Relaxed surfaces of YZr4N6 (Cmcm)

Miller indices refer to the conventional cell with roughly a = 3.2 Å, b = 10.8 Å, c = 16.5 Å. A slab's termination, or an adsorbate's site, needn't be the most stable one. Unless it was free, the lattice is the bulk crystal's, which may come from another functional.

A (001) slab (12 N, 2 Y and 8 Zr atoms), relaxed in RPBE with the first 12 atoms held:
22
Lattice="3.2276 0 0 1.6138 5.3966 0 0 0 30.3223" pbc="T T F"
Zr 3.228 3.991 10.977
N 0 0 11.779
Zr 1.614 1.405 12.581
N 3.228 2.923 13.138
Zr 1.614 4.239 14.06
N 1.614 0.37 14.414
Y 3.228 1.61 15.908
N 1.614 3.309 15.908
N 1.614 0.37 17.403
Zr 1.614 4.239 17.756
N 3.228 2.923 18.679
Zr 1.614 1.405 19.236
N 3.228 2.111 7.711
Y 1.614 3.555 7.964
N 3.228 4.976 9.109
Zr 3.228 1.128 9.443
N 1.614 2.502 10.349
N 1.614 5.362 20.099
Zr 3.228 3.885 20.89
N 1.614 2.408 21.36
Zr 3.228 0.898 22.083
N 3.228 5.105 22.584

A (001) slab with CO added as an adsorbate (1 C, 24 N, 1 O, 4 Y and 16 Zr atoms), relaxed in RPBE with the first 32 atoms held:
46
Lattice="1.6138 5.3966 0 -6.4552 0 0 0 0 30.3223" pbc="T T F"
N -3.228 5.105 6.488
N 0 5.105 6.488
Zr -3.228 0.898 6.99
Zr 0 0.898 6.99
N -4.841 2.408 7.712
N -1.614 2.408 7.712
Zr -3.228 3.885 8.183
Zr 0 3.885 8.183
N -4.841 5.362 8.974
N -1.614 5.362 8.974
Zr -4.841 1.405 9.837
Zr -1.614 1.405 9.837
N -3.228 2.923 10.393
N 0 2.923 10.393
Zr -4.841 4.239 11.316
Zr -1.614 4.239 11.316
N -4.841 0.37 11.67
N -1.614 0.37 11.67
Y -3.228 1.61 13.164
Y 0 1.61 13.164
N -4.841 3.309 13.164
N -1.614 3.309 13.164
N -4.841 0.37 14.658
N -1.614 0.37 14.658
Zr -4.841 4.239 15.012
Zr -1.614 4.239 15.012
N -3.228 2.923 15.935
N 0 2.923 15.935
Zr -4.841 1.405 16.491
Zr -1.614 1.405 16.491
N -3.228 0 17.293
N 0 0 17.293
Zr -3.214 3.971 18.084
Zr -0.006 3.999 18.059
N -1.633 2.473 18.644
N -4.826 2.508 18.742
Zr -3.228 1.064 19.588
Zr -0.024 1.185 19.603
N -3.265 4.982 19.924
N 0.054 4.983 19.922
Y -4.864 3.607 21.04
N -0.035 2.21 21.306
Y -1.587 3.808 21.287
N -3.215 2.172 21.691
C -3.141 0.877 21.858
O -3.031 0.107 22.879

A (001) slab with CO added as an adsorbate (1 C, 24 N, 1 O, 4 Y and 16 Zr atoms), relaxed in RPBE with the first 32 atoms held:
46
Lattice="1.6138 5.3966 0 -6.4552 0 0 0 0 30.3223" pbc="T T F"
N -3.228 5.105 6.488
N 0 5.105 6.488
Zr -3.228 0.898 6.99
Zr 0 0.898 6.99
N -4.841 2.408 7.712
N -1.614 2.408 7.712
Zr -3.228 3.885 8.183
Zr 0 3.885 8.183
N -4.841 5.362 8.974
N -1.614 5.362 8.974
Zr -4.841 1.405 9.837
Zr -1.614 1.405 9.837
N -3.228 2.923 10.393
N 0 2.923 10.393
Zr -4.841 4.239 11.316
Zr -1.614 4.239 11.316
N -4.841 0.37 11.67
N -1.614 0.37 11.67
Y -3.228 1.61 13.164
Y 0 1.61 13.164
N -4.841 3.309 13.164
N -1.614 3.309 13.164
N -4.841 0.37 14.658
N -1.614 0.37 14.658
Zr -4.841 4.239 15.012
Zr -1.614 4.239 15.012
N -3.228 2.923 15.935
N 0 2.923 15.935
Zr -4.841 1.405 16.491
Zr -1.614 1.405 16.491
N -3.228 0 17.293
N 0 0 17.293
Zr -0.014 3.927 18.057
Zr -3.217 3.951 18.062
N -1.605 2.427 18.578
N -4.856 2.492 18.792
Zr -3.209 1.085 19.336
Zr -0.04 1.042 19.492
N 0.012 4.958 19.968
N -3.239 5.007 20.086
Y -4.803 3.401 20.967
N -0.461 2.104 21.506
N -2.877 2.178 21.492
Y -1.526 4.221 21.481
C -1.695 1.541 21.885
O -1.766 0.425 22.588
